Relaxed structures: Pm-3m TbHg(110) on Pm-3m HoHg(110)

1 cell of TbHg(110) on 1 of HoHg(110), with [001] along [001]; the film is strained by −0.9% and −0.9% in the plane and +0.9% along its normal. The learned potential PET-MAD placed the film on the substrate, for up to three pairs of terminations. DFT then relaxed up to 6 Å on each side of the interface, with the rest of the substrate held and the rest of the film rigid, and the same atoms of each slab alone.

The interface (10 Hg, 5 Ho and 5 Tb atoms), relaxed in r2SCAN+rVV10:
20
Lattice="3.66 0 0 0 5.176 0 0 0 38.4" pbc="T T F"
Hg 1.825 2.58 7.35
Ho 3.658 5.166 7.365
Ho 0.003 2.581 10.003
Hg 1.828 5.172 9.976
Ho 0 0 12.634
Hg 1.83 2.588 12.634
Ho 3.657 2.595 15.235
Hg 1.828 0.008 15.271
Hg 1.828 2.6 17.792
Ho 0 0.012 17.859
Tb 3.655 2.604 20.445
Hg 1.826 0.017 20.489
Tb 3.658 0.018 23.095
Hg 1.827 2.607 23.073
Hg 1.826 0.018 25.745
Tb 3.656 2.606 25.745
Tb 3.658 0.008 28.368
Hg 1.825 2.602 28.405
Hg 1.82 0.008 31.026
Tb 3.653 2.595 31.01

The strained slab of Pm-3m TbHg(110) alone (5 Hg and 5 Tb atoms), relaxed in r2SCAN+rVV10:
10
Lattice="3.66 0 0 0 5.176 0 0 0 24" pbc="T T F"
Hg 1.823 0.025 6.834
Tb 3.653 2.613 6.772
Hg 1.823 2.612 9.329
Tb 3.653 0.025 9.378
Hg 1.822 0.028 12
Tb 3.652 2.615 12
Tb 3.654 0.017 14.623
Hg 1.822 2.611 14.659
Hg 1.817 0.018 17.28
Tb 3.649 2.604 17.265
